Relaxed surfaces of RbSb2CuNi12Zn9 (Pmm2)

Miller indices refer to the conventional cell with roughly a = 3.8 Å, b = 3.8 Å, c = 24.6 Å. A slab's termination, or an adsorbate's site, needn't be the most stable one. Unless it was free, the lattice is the bulk crystal's, which may come from another functional.

A (112) slab (4 Cu, 48 Ni, 4 Rb, 8 Sb and 36 Zn atoms, net moment 5.8 μB), relaxed in r2SCAN with the first 37 atoms held:
100
Lattice="5.3389 0 0 -0.035 25.336 0 0 0 26.0378" pbc="T T F"
Ni 1.308 14.456 11.222
Ni 3.978 14.453 11.222
Zn 2.652 9.513 11.522
Zn 5.321 9.513 11.522
Sb 2.634 22.809 11.658
Ni 1.326 4.477 11.802
Ni 3.995 4.483 11.803
Ni 1.308 17.639 11.908
Ni 3.978 17.621 11.905
Rb 0 0.018 12.206
Ni -0.018 12.638 12.196
Zn 2.652 12.634 12.195
Ni 1.326 7.644 12.485
Ni 3.995 7.643 12.485
Ni 1.308 20.839 12.598
Cu 3.978 20.844 12.6
Sb 2.669 2.581 12.759
Zn -0.018 15.76 12.869
Zn 2.652 15.754 12.868
Ni 1.326 10.818 13.169
Ni 3.995 10.818 13.169
Zn 0 5.782 13.449
Zn 2.669 5.813 13.455
Zn -0.018 18.911 13.548
Zn 2.652 18.918 13.55
Ni 1.326 13.89 13.831
Ni 3.995 13.894 13.832
Zn 0 8.95 14.132
Zn 2.669 8.951 14.132
Sb -0.018 22.247 14.267
Ni 1.343 3.921 14.413
Ni 4.013 3.915 14.412
Ni 1.326 17.059 14.514
Ni 3.995 17.076 14.518
Zn 0 12.072 14.805
Ni 2.669 12.075 14.805
Rb 2.652 24.792 14.816
Sb 4.99 22.341 8.003
Ni 1.322 11.913 8.168
Ni 3.979 11.912 8.168
Zn 0.029 19.786 8.178
Zn 5.326 6.931 8.274
Zn 2.656 6.966 8.265
Zn 2.67 20.03 8.367
Rb 2.365 24.841 8.365
Zn 5.322 9.962 8.737
Zn 2.652 9.971 8.755
Ni 1.345 14.914 8.776
Ni 3.953 14.917 8.777
Ni 1.336 5.191 9.288
Ni 3.979 5.191 9.289
Ni 1.345 18.205 9.341
Ni 3.969 18.216 9.373
Ni 2.649 13.164 9.648
Zn 5.318 13.167 9.674
Ni 1.324 8.234 9.861
Ni 3.985 8.234 9.862
Sb 5.329 3.229 10.015
Ni 3.895 21.382 10.045
Cu 1.173 21.498 9.977
Zn 2.648 16.348 10.215
Zn -0.017 16.362 10.182
Ni 1.312 11.301 10.536
Ni 3.991 11.3 10.536
Zn 2.658 6.374 10.899
Zn 5.329 6.412 10.892
Zn 5.308 19.499 10.93
Zn 2.613 19.485 10.963
Ni 1.335 7.13 15.133
Ni 4.008 7.13 15.133
Cu 1.364 20.278 15.2
Ni 4.036 20.259 15.22
Sb 0.012 1.931 15.441
Zn -0.004 15.179 15.431
Zn 2.669 15.187 15.43
Ni 1.345 10.253 15.75
Ni 3.995 10.254 15.751
Zn 0.007 5.237 16.097
Zn 2.676 5.215 16.065
Zn 0.019 18.214 16.23
Zn 2.692 18.241 16.25
Ni 1.345 13.359 16.45
Ni 3.994 13.355 16.451
Ni 1.381 3.353 16.865
Ni 3.979 3.356 16.862
Zn 0.002 8.576 16.913
Zn 2.672 8.569 16.891
Sb 2.706 21.633 17.022
Ni 1.35 16.371 17.079
Ni 4.005 16.361 17.081
Ni 0.001 11.505 17.266
Zn 2.669 11.527 17.345
Ni 1.355 6.645 17.484
Ni 3.994 6.645 17.484
Ni 1.355 19.668 17.595
Cu 4.157 19.672 17.69
Sb 2.686 1.616 17.918
Zn 0.006 14.589 18.067
Zn 2.673 14.597 18.083
Rb 0.009 24.119 18.22

A (012) slab (3 Cu, 36 Ni, 3 Rb, 6 Sb and 27 Zn atoms, net moment 3.1 μB), relaxed in r2SCAN with the first 33 atoms held:
75
Lattice="3.7875 0 0 0 25.8852 0 0 0 29.1183" pbc="T T F"
Cu 0 22.311 12.169
Zn 1.894 10.402 12.483
Zn 0 17.057 12.539
Sb 1.894 23.959 12.67
Ni 1.894 5.207 12.871
Ni 0 11.954 12.955
Ni 1.894 18.626 13.016
Zn 0 6.753 13.341
Ni 1.894 13.46 13.413
Zn 0 20.154 13.48
Ni 1.894 8.3 13.811
Ni 0 14.961 13.869
Ni 1.894 21.759 13.968
Sb 1.894 3.073 14.189
Zn 0 9.854 14.283
Zn 1.894 16.516 14.341
Ni 0 4.654 14.67
Ni 1.894 11.407 14.755
Ni 0 18.062 14.811
Rb 0 0.018 15.227
Zn 1.894 6.237 15.15
Zn 0 12.91 15.212
Zn 1.894 19.6 15.278
Ni 0 7.753 15.611
Ni 1.894 14.417 15.67
Cu 0 21.217 15.77
Zn 1.894 9.308 16.084
Zn 0 15.963 16.14
Sb 1.894 22.865 16.27
Ni 1.894 4.113 16.472
Ni 0 10.86 16.555
Ni 1.894 17.532 16.616
Zn 0 5.659 16.941
Zn 1.894 8.73 7.939
Ni 0 10.166 8.529
Zn 1.894 11.728 8.756
Ni 1.894 6.574 9.39
Ni 0 13.095 9.483
Zn 0 7.979 9.63
Ni 1.894 14.545 9.911
Ni 1.894 9.489 10.186
Ni 0 15.989 10.378
Sb 1.894 4.325 10.468
Zn 1.894 17.603 10.641
Zn 0 11.006 10.728
Ni 0 5.875 11.01
Ni 1.894 12.506 11.14
Rb 0 1.236 11.347
Ni 0 19.12 11.306
Zn 1.894 7.41 11.587
Zn 1.894 20.666 11.591
Zn 0 13.991 11.685
Ni 0 8.885 11.988
Ni 1.894 15.527 12.068
Ni 0 2.796 16.472
Ni 1.894 12.372 17.003
Zn 0 19.069 17.08
Ni 1.894 7.268 17.319
Ni 0 13.884 17.471
Ni 1.894 20.687 17.628
Sb 1.894 2.053 17.943
Zn 1.894 15.434 17.897
Zn 0 8.746 17.965
Ni 1.894 10.338 18.214
Ni 0 16.928 18.416
Zn 0 11.833 18.811
Zn 1.894 18.445 18.793
Ni 1.894 13.41 19.131
Rb 0 24.711 19.123
Cu 0 20.025 19.401
Zn 0 14.818 19.831
Ni 1.894 16.408 20.105
Sb 1.894 21.614 20.074
Zn 0 17.749 20.813
Ni 1.894 19.262 20.928

A (111) slab (4 Cu, 48 Ni, 4 Rb, 8 Sb and 36 Zn atoms, net moment 5.6 μB), relaxed in r2SCAN with the first 36 atoms held:
100
Lattice="5.3389 0 0 2.6519 24.9106 0 0 0 26.2731" pbc="T T F"
Sb 2.669 2.625 11.164
Ni 3.995 17.225 11.395
Ni 6.665 17.207 11.393
Zn 2.669 5.912 11.518
Zn 5.339 5.88 11.515
Ni 3.995 20.479 11.746
Cu 6.665 20.485 11.746
Zn 2.669 9.104 11.862
Zn 5.339 9.103 11.862
Ni 2.669 12.281 12.205
Zn 5.339 12.278 12.204
Zn 2.669 15.457 12.547
Zn 5.339 15.451 12.546
Ni 1.343 4.131 12.669
Ni 4.013 4.125 12.668
Zn 2.669 18.662 12.892
Zn 5.339 18.669 12.893
Ni 1.343 7.345 13.015
Ni 4.013 7.345 13.015
Sb 2.669 22.055 13.258
Ni 1.343 10.574 13.363
Ni 4.013 10.573 13.363
Rb 5.339 24.643 13.537
Ni 4.013 13.698 13.7
Ni 6.682 13.702 13.7
Sb 5.356 2.339 13.818
Ni 4.013 16.921 14.047
Ni 6.682 16.939 14.049
Zn 2.687 5.594 14.169
Zn 5.356 5.626 14.172
Cu 4.013 20.199 14.4
Ni 6.682 20.193 14.4
Zn 2.687 8.817 14.516
Zn 5.356 8.818 14.516
Zn 2.687 11.992 14.858
Ni 5.356 11.995 14.859
Rb 2.661 1.828 7.337
Sb 5.333 4.101 7.865
Sb 2.702 22.061 7.933
Ni 1.323 11.179 8.305
Ni 4.015 11.176 8.302
Cu 3.994 19.953 8.425
Ni 4.022 14.186 8.584
Ni 6.646 14.166 8.578
Ni 6.647 20.212 8.708
Zn 5.341 6.47 8.803
Ni 3.956 17.531 8.806
Ni 6.703 17.624 8.819
Zn 2.671 6.11 8.932
Zn 2.669 9.279 9.042
Zn 5.339 9.272 9.057
Zn 2.672 12.559 9.699
Ni 5.334 12.556 9.665
Zn 2.649 15.78 9.797
Zn 5.346 15.817 9.782
Sb 5.149 21.913 9.846
Ni 1.3 4.391 10.032
Ni 4.038 4.391 10.034
Zn 5.305 18.943 10.251
Zn 2.68 19.003 10.266
Ni 1.354 7.671 10.355
Ni 3.986 7.67 10.355
Rb 7.964 24.783 10.507
Ni 1.336 10.77 10.701
Ni 4.003 10.767 10.7
Ni 4.006 14.062 11.069
Ni 6.67 14.052 11.07
Zn 2.684 15.166 15.171
Zn 5.357 15.163 15.163
Ni 1.374 3.795 15.302
Ni 4.002 3.796 15.303
Zn 5.379 18.338 15.521
Zn 2.687 18.35 15.527
Ni 1.362 7.117 15.704
Ni 4.011 7.117 15.704
Ni 1.343 10.283 15.986
Ni 4.031 10.282 15.985
Sb 5.369 21.543 16.19
Ni 4.027 13.441 16.36
Ni 6.687 13.439 16.362
Sb 2.691 1.917 16.54
Ni 4.046 16.585 16.717
Ni 6.692 16.566 16.732
Zn 5.357 5.333 16.79
Zn 2.687 5.292 16.898
Ni 4.07 19.618 17.084
Rb 2.689 24.035 17.138
Cu 6.812 19.732 17.174
Zn 2.687 8.745 17.332
Zn 5.357 8.741 17.308
Ni 2.689 11.69 17.366
Zn 5.356 11.713 17.438
Ni 1.238 3.512 17.707
Ni 4.138 3.514 17.709
Zn 2.697 14.836 17.819
Zn 5.359 14.829 17.834
Ni 1.335 6.882 18.089
Ni 4.04 6.882 18.089
Zn 2.728 17.919 18.225
Zn 5.391 17.958 18.224
